Relaxed structures from a DFT study of interstitial H near the interface of amorphous HfO2 on amorphous InGaZnO4

They can include metastable forms and reference structures, such as a clean host or a free molecule. Learned potentials proposed many of the starting structures, and made any amorphous part.

A periodic cell (Ga20HHf40In20O160Zn20, net moment 1 μB), relaxed in HSE06:
261
Lattice="11 0 0 0 11 0 0 0 26.3517" pbc="T T T"
O 7.829 1.02 0.056
O 6.043 8.37 0.086
In 1.761 9.409 0.298
O 5.204 0.081 0.462
O 4.3 5.699 0.463
Ga 0.917 4.401 0.679
O 3.439 8.286 0.748
In 9.48 2.139 0.83
Zn 5.225 2.027 1.013
O 10.445 5.641 0.982
O 0.253 8.028 0.956
O 7.605 9.76 1.548
Zn 7.026 7.554 1.592
O 7.201 5.446 1.7
In 4.873 9.597 1.827
In 9.711 9.619 1.814
O 1.959 5.512 1.87
O 0.766 10.375 1.87
In 1.938 1.126 1.958
Zn 7.267 0.601 2.055
O 0.961 3.009 2.066
O 3.735 2.191 2.292
O 6.669 2.459 2.331
Ga 9.008 5.522 2.29
Ga 0.603 6.788 2.323
O 8.845 7.476 2.297
In 3.583 6.764 2.483
O 9.271 0.875 2.605
O 9.269 3.674 2.658
O 5.407 7.796 2.805
O 3.217 10.447 2.849
Zn 2.919 3.84 2.852
Zn 6.164 4.227 2.876
O 1.844 7.876 3.145
O 4.504 4.936 3.449
O 5.869 10.889 3.41
O 10.499 5.969 3.634
Ga 1.579 9.678 3.576
Zn 4.238 0.935 3.758
Zn 8.135 2.499 3.821
In 0.127 3.907 3.82
O 10.321 9.368 3.894
O 1.234 0.668 4.114
O 7.726 6.038 4.54
In 9.194 7.647 4.503
In 10.202 0.433 4.582
O 2.022 4.136 4.583
In 5.881 7.264 4.769
Ga 6.881 10.427 4.839
O 3.721 6.918 4.854
O 6.765 3.325 5.032
O 7.367 8.711 4.983
O 8.192 0.74 5.222
O 10.248 2.671 5.206
O 3.748 1.705 5.447
O 2.059 9.474 5.427
In 3.68 4.897 5.519
Ga 7.283 4.858 5.882
In 2.021 0.637 6.107
Zn 5.44 2.194 6.081
Ga 3.022 8.066 6.079
O 6.007 0.111 6.325
O 5.663 5.694 6.273
O 9.949 7.522 6.466
O 10.961 10.766 6.49
O 4.777 8.501 6.678
Zn 0.413 8.813 6.766
Ga 10.65 3.064 6.957
Ga 7.752 1 7.089
O 1.867 7.429 7.333
O 0.088 4.777 7.436
O 8.34 4.913 7.396
O 3.351 4.545 7.537
Ga 4.892 10.17 7.454
O 1.008 1.931 7.614
Ga 9.779 6.107 7.58
O 6.487 2.267 7.71
Zn 5.541 6.999 7.737
O 3.146 10.705 7.701
O 9.206 2.186 7.775
Zn 1.778 5.616 8.054
O 8.458 10.607 8.065
In 10.397 0.386 8.431
O 7.177 7.309 8.693
O 0.606 9.524 8.827
In 7.805 3.474 8.931
O 5.752 10.421 9.026
Zn 2.034 2.264 9.172
Ga 4.216 4.545 9.25
O 4.51 6.452 9.26
O 10.242 6.672 9.33
In 7.557 9.216 9.267
Ga 2.384 9.998 9.255
Zn 5.507 1.395 9.455
O 3.939 2.696 9.545
O 6.109 4.497 9.993
O 3.631 8.908 10.026
O 2.405 5.394 10.092
Ga 10.896 8.328 10.063
O 2.149 0.469 10.276
O 7.18 1.968 10.292
O 10.096 0.894 10.392
Ga 3.153 7.135 10.544
O 9.007 3.965 10.614
In 6.324 6.615 10.55
O 9.273 9.019 10.593
Ga 9.619 5.691 10.784
O 1.355 2.756 10.946
O 1.385 7.888 11.068
O 6.481 8.786 11.082
Ga 4.91 9.838 11.124
O 5.023 0.667 11.293
In 8.337 0.689 11.381
Zn 0.647 0.595 11.557
In 3.378 1.85 11.572
Ga 1.699 4.413 11.621
O 8.168 6.438 11.608
Zn 6.788 3.365 11.703
O 10.997 5.214 11.897
O 4.537 6.733 11.865
O 3.474 3.92 12.156
In 9.874 3.245 12.477
In 8.582 8.45 12.533
O 0.284 9.935 12.565
O 4.252 9.42 12.809
O 7.939 2.175 12.901
Ga 4.454 5.229 12.885
Ga 1.04 8.307 12.958
O 8.082 10.507 13.009
O 6.175 4.531 13.147
O 10.772 1.552 13.177
O 2.63 1.011 13.309
O 10.377 7.474 13.355
O 1.999 6.688 13.45
Zn 5.538 8.284 13.541
O 1.14 3.903 13.583
Zn 7.753 5.799 13.72
O 7.237 7.637 13.832
O 9.381 4.607 13.986
Zn 10.286 10.717 13.958
Hf 0.217 5.716 14.131
Zn 3.253 10.32 14.152
Hf 1.421 2.111 14.459
Hf 7.428 0.961 14.636
O 4.253 5.516 14.713
O 1.841 8.844 14.741
O 5.658 2.253 15.076
Hf 2.977 7.129 15.273
Hf 5.662 4.231 15.394
O 4.708 8.2 15.353
O 8.973 10.886 15.387
O 0.668 0.305 15.512
O 8.437 2.347 15.729
O 7.339 5.181 15.666
O 6.093 10.816 15.724
O 2.873 2.615 15.827
O 1.634 5.65 15.821
O 0.093 2.784 15.922
O 10.192 5.992 15.916
O 3.342 10.736 16.056
Hf 9.172 4.259 16.203
Hf 4.516 1.255 16.517
Hf 10.01 1.148 16.588
Hf 1.294 9.712 16.713
Hf 5.837 9.029 16.804
O 7.491 7.994 16.946
O 2.386 7.834 17.137
O 10.797 8.234 17.12
O 5.383 4.289 17.331
Hf 0.583 6.385 17.448
Hf 1.75 3.333 17.46
O 10.857 4.302 17.665
O 10.468 10.571 17.802
O 5.077 7.398 17.935
O 5.836 1.453 18.035
O 8.289 4.598 17.971
Hf 9.034 8.72 18.134
O 3.462 2.273 18.241
Hf 6.734 6.097 18.159
O 9.313 1.929 18.315
O 2.254 10.217 18.348
O 2.079 5.127 18.541
O 5.077 9.903 18.532
O 7.928 10.348 18.54
O 1.025 1.919 18.584
Hf 3.522 8.475 19.028
Hf 5.206 3.202 19.131
O 8.103 7.169 19.223
Hf 9.802 3.721 19.317
O 10.556 6.117 19.312
Hf 6.279 0.222 19.743
Hf 9.657 0.347 19.653
Hf 2.527 0.813 19.652
O 5.838 5.279 19.714
O 1.655 7.741 19.695
O 9.983 8.968 19.941
O 6.807 2.5 20.173
O 4.529 1.244 20.355
Hf 1.342 5.728 20.366
O 0.543 0.151 20.579
O 8.63 4.731 20.574
O 2.956 9.897 20.633
O 4.144 3.821 20.748
O 0.397 3.985 20.707
O 4.251 7.594 20.691
O 9.713 2.125 20.753
O 8.053 0.151 20.889
Hf 9.222 6.646 20.921
Hf 0.798 9.106 21.048
O 2.251 1.99 21.337
O 5.951 9.912 21.464
Hf 4.627 5.708 21.568
Hf 7.453 3.549 21.748
O 0.117 6.985 21.722
Hf 0.373 2.159 21.879
O 7.907 7.806 21.901
O 2.506 5.905 21.962
Hf 4.095 2.302 22.263
O 6.464 5.222 22.321
Hf 4.145 9.225 22.279
O 10.027 9.706 22.444
Hf 7.897 9.787 22.395
O 2.049 8.628 22.635
O 3.973 0.226 22.851
O 6.11 2.406 22.88
O 8.923 5.629 22.916
O 4.123 4.295 23.134
O 8.644 2.863 23.221
O 5.089 7.386 23.151
O 0.642 0.785 23.474
O 0.346 3.337 23.514
Hf 1.391 6.889 23.46
Hf 7.207 6.731 23.577
O 8.501 0.087 24.033
O 7.305 8.74 24.131
O 3.271 2.181 24.228
Hf 9.704 4.333 24.321
O 0.054 8.258 24.403
Hf 10.433 10.325 24.353
O 6.095 0.271 24.54
O 3.986 9.314 24.531
Hf 7.291 1.933 24.551
O 0.098 5.806 24.727
O 2.889 6.391 24.721
Hf 4.111 0.303 24.885
O 5.749 5.78 25.017
H 1.432 9.884 25.031
Hf 1.193 2.039 25.051
Hf 4.014 4.259 25.063
O 8.374 6.295 25.319
Hf 4.49 7.472 25.306
O 8.258 3.515 25.616
O 5.534 3.001 25.699
Hf 10.079 7.243 25.815
Hf 7.261 10.008 25.787
O 10.748 0.812 25.898
O 2.259 3.745 25.941
O 10.753 3.33 25.997
O 9.303 9.293 25.973
O 2.493 0.745 26.244
Zn 7.008 4.867 26.218

A periodic cell (Ga40HHf80In40O320Zn40, charge +1), relaxed in HSE06:
521
Lattice="11 11 0 -11 11 0 0 0 26.3517" pbc="T T T"
O -3.119 12.04 0.043
O -4.941 8.402 0.113
O 6.058 8.408 0.117
O 7.884 12.053 0.056
In -9.281 9.316 0.247
In 1.724 9.315 0.264
O 4.371 5.721 0.425
O 4.369 16.731 0.43
O -5.805 11.076 0.463
O 5.183 11.09 0.483
Ga 0.879 4.327 0.724
O -7.564 8.282 0.661
O 3.436 8.277 0.665
Ga 0.885 15.353 0.746
In -1.454 2.139 0.898
O -0.605 5.602 0.887
In -1.517 13.207 0.869
O -0.604 16.617 0.888
Zn -5.761 13.019 1
Zn 5.242 13.031 1.018
O 0.18 7.98 1.134
O 0.198 18.974 1.121
O -3.318 9.78 1.504
O 7.672 9.784 1.514
Zn -4.024 7.485 1.601
Zn 6.976 7.493 1.607
O -3.807 5.416 1.694
O -3.809 16.424 1.697
In -6.165 9.566 1.812
In 4.838 9.563 1.818
O 0.722 10.322 1.825
In -1.296 9.532 1.885
O -10.253 10.298 1.855
In -9.111 12.037 1.915
In -1.291 20.54 1.872
O 0.787 2.847 1.999
O 1.85 5.377 1.974
In 1.889 12.045 1.95
O 0.811 13.867 2.014
O 1.855 16.392 1.99
Zn -3.717 11.589 2.062
Zn 7.278 11.592 2.071
Ga -1.994 5.507 2.236
In 3.641 6.598 2.197
O -7.342 13.145 2.196
O 3.662 13.145 2.218
Ga -1.993 16.525 2.232
In 3.645 17.607 2.203
O -2.218 7.446 2.328
O -4.361 13.429 2.34
O -2.217 18.455 2.324
O 6.626 13.418 2.378
Ga 0.651 6.765 2.466
Ga 0.655 17.783 2.475
O -1.753 3.664 2.635
O -1.74 11.908 2.643
O -1.748 14.682 2.627
O 9.261 11.877 2.659
O 5.349 7.749 2.782
O -5.644 7.756 2.781
O -7.791 10.447 2.82
O 3.193 10.435 2.819
Zn 2.955 3.77 2.902
Zn 2.956 14.773 2.916
Zn -4.8 15.211 2.929
Zn 6.199 15.211 2.929
O 1.979 7.836 3.103
O 1.99 18.842 3.112
O -5.135 10.849 3.384
O 5.856 10.835 3.393
O 4.5 4.892 3.462
O 4.504 15.898 3.466
O -0.532 5.924 3.635
Ga -9.365 9.625 3.576
Ga 1.619 9.614 3.582
O -0.529 16.936 3.638
Zn -6.76 11.926 3.71
Zn 4.242 11.916 3.717
In 0.108 3.844 3.796
Zn -2.833 13.457 3.831
In 0.112 14.862 3.801
O -0.685 9.299 3.93
Zn 8.161 13.454 3.852
O -0.7 20.295 3.929
O -9.777 11.607 4.099
O 1.22 11.596 4.098
O -3.34 5.991 4.543
In -1.886 7.597 4.526
O -3.341 16.995 4.539
In -1.891 18.605 4.527
O 1.996 4.013 4.583
In -0.808 11.382 4.595
In 10.194 11.37 4.598
O 1.999 15.021 4.598
In -5.208 7.192 4.749
In 5.786 7.188 4.75
Ga -4.159 10.381 4.843
O 3.675 6.845 4.946
Ga 6.84 10.377 4.85
O 3.683 17.853 4.943
O 7.278 8.647 4.983
O -3.713 8.652 4.974
O -4.218 14.282 5.013
O 6.774 14.281 5.034
O -0.794 2.638 5.193
O -2.822 11.668 5.232
O 8.174 11.667 5.237
O -0.786 13.642 5.19
O -8.936 9.44 5.429
O 2.059 9.431 5.432
O -7.253 12.695 5.396
O 3.742 12.679 5.404
In 3.626 4.849 5.547
In 3.631 15.86 5.553
Ga -3.748 4.819 5.902
Ga -3.744 15.817 5.892
Ga -7.997 8.031 6.129
Ga 3 8.023 6.135
In -8.98 11.617 6.091
In 2.018 11.607 6.097
Zn -5.56 13.158 6.057
Zn 5.431 13.155 6.068
O -5.367 5.625 6.308
O -5.022 11.085 6.323
O 5.975 11.083 6.329
O -5.367 16.615 6.303
O -1.087 7.498 6.467
O -0.042 10.743 6.494
O -1.087 18.499 6.467
O -0.041 21.74 6.496
O -6.248 8.48 6.72
O 4.749 8.473 6.721
Zn 0.38 8.791 6.77
Zn 0.381 19.79 6.767
Ga -0.369 3.043 6.944
Ga -0.363 14.044 6.943
Ga -3.261 11.97 7.087
Ga 7.735 11.969 7.091
O 0.063 4.757 7.428
O -2.679 4.891 7.405
O 1.814 7.426 7.382
O 0.067 15.758 7.427
O -2.675 15.89 7.396
O 1.818 18.426 7.375
Ga 4.872 10.143 7.473
Ga -6.127 10.151 7.469
O 0.997 1.916 7.597
O 3.287 4.512 7.562
Ga -1.245 6.085 7.588
O 0.999 12.914 7.601
O 3.293 15.514 7.566
Ga -1.242 17.085 7.585
Zn -5.461 6.971 7.734
Zn 5.544 6.962 7.731
O -7.869 10.711 7.702
O 3.129 10.7 7.705
O -4.523 13.247 7.693
O 6.472 13.242 7.704
O -1.809 2.163 7.768
O -1.806 13.163 7.763
Zn 1.736 5.607 8.089
O -2.55 10.589 8.073
O 8.448 10.586 8.073
Zn 1.74 16.609 8.089
In -0.613 11.378 8.434
In 10.385 11.375 8.432
O -3.828 7.29 8.697
O 7.171 7.286 8.698
O 0.585 9.528 8.836
O 0.587 20.527 8.834
In -3.206 3.454 8.93
In -3.204 14.457 8.923
O -5.258 10.415 9.036
O 5.742 10.408 9.039
Zn 2.022 2.258 9.16
Zn 2.026 13.257 9.163
Ga 4.194 4.534 9.253
O 4.496 6.434 9.259
O -0.768 6.66 9.332
In -3.455 9.198 9.269
In 7.546 9.195 9.27
Ga -8.636 9.995 9.254
Ga 2.364 9.992 9.26
Ga 4.196 15.535 9.259
O 4.498 17.437 9.265
O -0.763 17.66 9.329
Zn -5.507 12.391 9.448
Zn 5.495 12.385 9.453
O -7.072 13.686 9.546
O 3.929 13.684 9.55
O -7.379 8.904 10.01
O 3.621 8.901 10.018
O -4.903 15.482 9.996
O 6.097 15.484 10.001
O 2.385 5.394 10.105
Ga -0.116 8.321 10.063
O 2.389 16.395 10.108
Ga -0.113 19.32 10.061
O -8.857 11.468 10.275
O 2.144 11.466 10.279
O -3.833 12.961 10.279
O 7.166 12.96 10.29
O -0.918 11.905 10.393
O 10.082 11.9 10.392
In -4.686 6.601 10.549
In 6.311 6.599 10.549
Ga 3.142 7.131 10.542
Ga 3.145 18.135 10.545
O -2.01 3.961 10.616
O -1.738 9.014 10.596
O -2.001 14.96 10.603
O -1.736 20.009 10.594
Ga -1.395 5.687 10.787
Ga -1.391 16.685 10.782
O 1.346 2.75 10.943
O 1.349 13.749 10.947
O 1.375 7.893 11.066
O -4.532 8.778 11.084
O 6.472 8.773 11.088
Ga -6.101 9.841 11.106
Ga 4.902 9.833 11.114
O 1.378 18.895 11.065
O -5.977 11.668 11.296
O 5.022 11.661 11.299
In -2.683 11.682 11.366
In 8.322 11.685 11.374
Ga 1.687 4.406 11.627
O -2.843 6.434 11.614
Zn -10.363 11.617 11.551
Zn 0.637 11.618 11.552
In -7.628 12.846 11.568
In 3.375 12.843 11.571
Ga 1.694 15.405 11.628
O -2.842 17.427 11.612
Zn -4.236 14.364 11.691
Zn 6.772 14.369 11.697
O -0.017 5.208 11.903
O -6.466 6.734 11.873
O 4.529 6.731 11.867
O -0.014 16.203 11.899
O 3.468 3.917 12.153
O 3.477 14.916 12.15
In -1.149 3.251 12.481
In -2.431 8.451 12.534
In -1.146 14.243 12.465
In -2.431 19.448 12.531
O 0.289 9.957 12.563
O 0.287 20.958 12.565
O -6.775 9.42 12.788
O 4.234 9.417 12.8
Ga 4.444 5.225 12.885
O -3.076 13.178 12.887
O 7.925 13.179 12.898
Ga 4.449 16.224 12.888
Ga 1.038 19.328 12.949
Ga 1.038 8.327 12.951
O -2.923 10.514 13.004
O 8.088 10.512 13.011
O -4.835 15.529 13.148
O -0.234 1.572 13.19
O -0.229 12.574 13.193
O 6.172 15.534 13.156
O -0.626 7.49 13.347
O -8.366 12.03 13.32
O 2.642 12.032 13.329
O -0.625 18.486 13.338
O 1.995 6.708 13.449
O 1.998 17.707 13.443
Zn -5.483 8.269 13.494
Zn 5.526 8.274 13.514
O 1.148 3.923 13.594
O 1.159 14.922 13.594
Zn -3.259 5.809 13.717
Zn -3.259 16.798 13.7
O -3.778 7.647 13.834
O 7.227 7.638 13.832
Zn -0.727 10.728 13.944
Zn 10.265 10.729 13.944
O -1.624 4.621 13.992
O -1.618 15.61 13.981
Hf 0.216 5.737 14.124
Zn -7.747 10.331 14.141
Zn 3.258 10.332 14.149
Hf 0.218 16.734 14.113
Hf 1.421 2.127 14.462
Hf 1.426 13.13 14.465
Hf -3.584 11.977 14.618
Hf 7.421 11.983 14.63
O 4.247 5.527 14.712
O 1.839 8.863 14.743
O 4.245 16.523 14.715
O 1.835 19.861 14.74
O -5.349 13.268 15.08
O 5.654 13.27 15.084
Hf 2.978 7.151 15.264
O -6.292 8.212 15.327
O 4.711 8.214 15.343
Hf 2.977 18.15 15.26
O -2.044 10.892 15.376
O 8.961 10.9 15.386
Hf -5.343 15.246 15.398
Hf 5.66 15.249 15.402
O -10.34 11.322 15.513
O 0.658 11.317 15.51
O -3.666 5.208 15.678
O -4.916 10.839 15.718
O 6.087 10.842 15.729
O -2.565 13.363 15.706
O 8.436 13.368 15.719
O -3.662 16.193 15.655
O 1.639 5.679 15.824
O -8.13 13.621 15.844
O 1.635 16.68 15.815
O 0.098 2.796 15.94
O -0.803 6.022 15.911
O 2.868 13.62 15.858
O -0.808 17.018 15.898
O 0.105 13.785 15.951
O -7.659 10.741 16.051
O 3.345 10.745 16.062
Hf -1.823 4.284 16.193
Hf -1.828 15.279 16.174
Hf -6.486 12.265 16.52
Hf 4.52 12.269 16.527
Hf -1 1.162 16.572
Hf -1.009 12.158 16.56
Hf -9.694 9.74 16.708
Hf 1.308 9.742 16.71
Hf -5.165 9.044 16.771
Hf 5.833 9.052 16.787
O 7.501 8.05 16.942
O -3.491 8.051 16.941
O 2.397 7.867 17.139
O -0.199 8.268 17.139
O 2.395 18.863 17.135
O -0.203 19.262 17.129
O -5.611 15.305 17.339
O 5.383 15.289 17.34
Hf 0.591 6.415 17.44
Hf 0.585 17.412 17.424
Hf 1.752 3.352 17.475
Hf 1.752 14.351 17.489
O -0.129 15.347 17.644
O -0.127 4.346 17.653
O -0.52 10.619 17.813
O 10.471 10.605 17.815
O -5.907 7.42 17.916
O 5.086 7.423 17.932
O -2.696 4.624 17.962
O -5.161 12.479 18.038
O 5.846 12.473 18.049
O -2.702 15.625 17.951
Hf -1.963 8.761 18.135
Hf -1.964 19.754 18.136
Hf -4.255 6.117 18.155
Hf -4.273 17.12 18.164
O -1.675 1.971 18.303
O -8.749 10.267 18.347
O -1.664 12.983 18.292
O -7.537 13.287 18.256
O 3.471 13.277 18.263
O 2.244 10.271 18.357
O -5.903 9.931 18.512
O 5.09 9.932 18.533
O 2.091 16.15 18.546
O 2.093 5.148 18.55
O -3.043 10.412 18.553
O 7.949 10.398 18.562
O 1.024 1.988 18.662
O 1.037 13.017 18.724
Hf -7.459 8.513 19.005
Hf 3.533 8.507 19.018
Hf -5.796 14.22 19.147
O -2.872 7.192 19.209
Hf 5.221 14.219 19.15
O -2.88 18.188 19.204
Hf -1.178 3.76 19.297
O -0.416 6.141 19.325
Hf -1.21 14.791 19.273
O -0.42 17.133 19.319
Hf -1.337 11.413 19.638
Hf 9.662 11.404 19.642
O -5.166 5.298 19.699
O 1.661 7.77 19.69
Hf -4.698 11.261 19.737
Hf 6.306 11.256 19.749
Hf -8.45 11.845 19.675
Hf 2.574 11.843 19.677
O -5.175 16.3 19.709
O 1.661 18.781 19.688
O -1.02 9.015 19.961
O -1.02 19.97 19.967
O -4.175 13.51 20.163
O 6.834 13.503 20.176
Hf 1.369 5.762 20.368
O -6.453 12.273 20.366
O 4.558 12.268 20.386
Hf 1.38 16.806 20.356
O -2.37 4.758 20.535
O -2.378 15.78 20.538
O -8.011 9.925 20.61
O 2.98 9.924 20.62
O -10.487 11.175 20.613
O 0.512 11.205 20.643
O 0.407 4.033 20.726
O -6.751 7.597 20.654
O 4.251 7.607 20.673
O -1.333 13.218 20.749
O 0.415 15.05 20.725
O -1.307 2.187 20.757
O -6.839 14.829 20.791
O 4.177 14.824 20.795
Hf -1.749 6.656 20.914
O -2.902 11.175 20.915
O 8.097 11.155 20.923
Hf -1.747 17.684 20.911
Hf 0.781 9.12 21.023
Hf 0.79 20.132 21.04
O -5.014 9.917 21.437
O -8.736 12.996 21.379
O 2.292 12.997 21.391
O 5.967 9.939 21.48
Hf 4.662 5.717 21.595
Hf 4.672 16.725 21.586
Hf -3.471 3.541 21.744
O 0.151 7.038 21.744
Hf -3.488 14.547 21.736
O 0.16 18.03 21.743
Hf 0.394 13.302 21.76
Hf 0.375 2.224 21.867
O -3.064 7.823 21.874
O -3.092 18.822 21.866
O 2.536 5.937 21.98
O 2.539 16.92 21.976
Hf -6.819 9.218 22.243
O -4.49 5.207 22.28
Hf 4.181 9.206 22.253
Hf -6.886 13.326 22.314
Hf 4.143 13.344 22.322
O -4.497 16.209 22.286
Hf -3.112 9.778 22.378
Hf 7.894 9.772 22.399
O 2.058 8.706 22.612
O -0.905 9.58 22.573
O 2.079 19.682 22.596
O -0.93 20.55 22.572
O -6.976 11.217 22.837
O -2.056 5.613 22.861
O 3.909 11.214 22.867
O -4.857 13.418 22.872
O 6.159 13.413 22.886
O -2.043 16.626 22.861
O -5.906 7.375 23.079
O 5.084 7.379 23.095
H 1.727 11.264 23.053
O 4.139 4.284 23.209
O 4.151 15.288 23.207
O -2.297 2.879 23.255
O -2.346 13.925 23.287
Hf 1.531 6.964 23.445
O 0.915 11.649 23.426
Hf 1.537 17.958 23.444
O 0.601 0.807 23.453
O 0.391 3.375 23.526
O 0.339 14.231 23.531
Hf -3.756 6.721 23.558
Hf -3.747 17.714 23.558
O -2.496 11.101 23.996
O 8.506 11.098 24.022
O 7.257 8.745 24.121
O -3.764 8.764 24.103
Hf -1.308 4.399 24.337
O -7.748 13.106 24.294
O 3.29 13.138 24.32
Hf -0.648 10.345 24.416
Hf 10.397 10.404 24.373
Hf -1.337 15.414 24.372
O -7.03 9.257 24.493
O 3.978 9.264 24.512
O 0.096 6.011 24.586
O -4.891 11.309 24.566
O 6.111 11.301 24.57
Hf -3.726 12.997 24.585
Hf 7.313 12.986 24.584
O 0.107 16.989 24.583
O 2.957 6.343 24.691
O 2.962 17.339 24.688
O -5.112 5.834 24.888
O 0.623 8.614 24.913
Hf -6.889 11.228 24.86
Hf 4.129 11.232 24.897
O -5.096 16.841 24.893
O 0.623 19.613 24.891
Hf 1.195 2.053 25
Hf 1.26 13.106 25.044
Hf 3.988 4.356 25.17
Hf 4.024 15.36 25.174
O -2.484 17.303 25.25
O -2.51 6.353 25.256
Hf -6.421 7.422 25.318
Hf 4.588 7.418 25.319
O -2.763 3.601 25.593
O -5.435 14.072 25.726
O 5.571 14.075 25.748
O -2.748 14.578 25.666
Hf -3.745 10.02 25.777
Hf 7.286 10.014 25.786
O -0.232 11.851 25.751
O -0.21 0.795 25.917
O -0.263 3.329 25.942
Hf -0.838 7.243 25.866
O -1.701 9.226 25.855
Hf -0.828 18.261 25.854
O -1.694 20.222 25.882
O 2.251 3.688 25.996
O -0.234 14.357 25.957
O 2.266 14.701 26.016
O -8.625 11.368 26.114
O 2.37 11.399 26.131
Zn -4.135 4.823 26.244
Zn -4.159 15.816 26.257
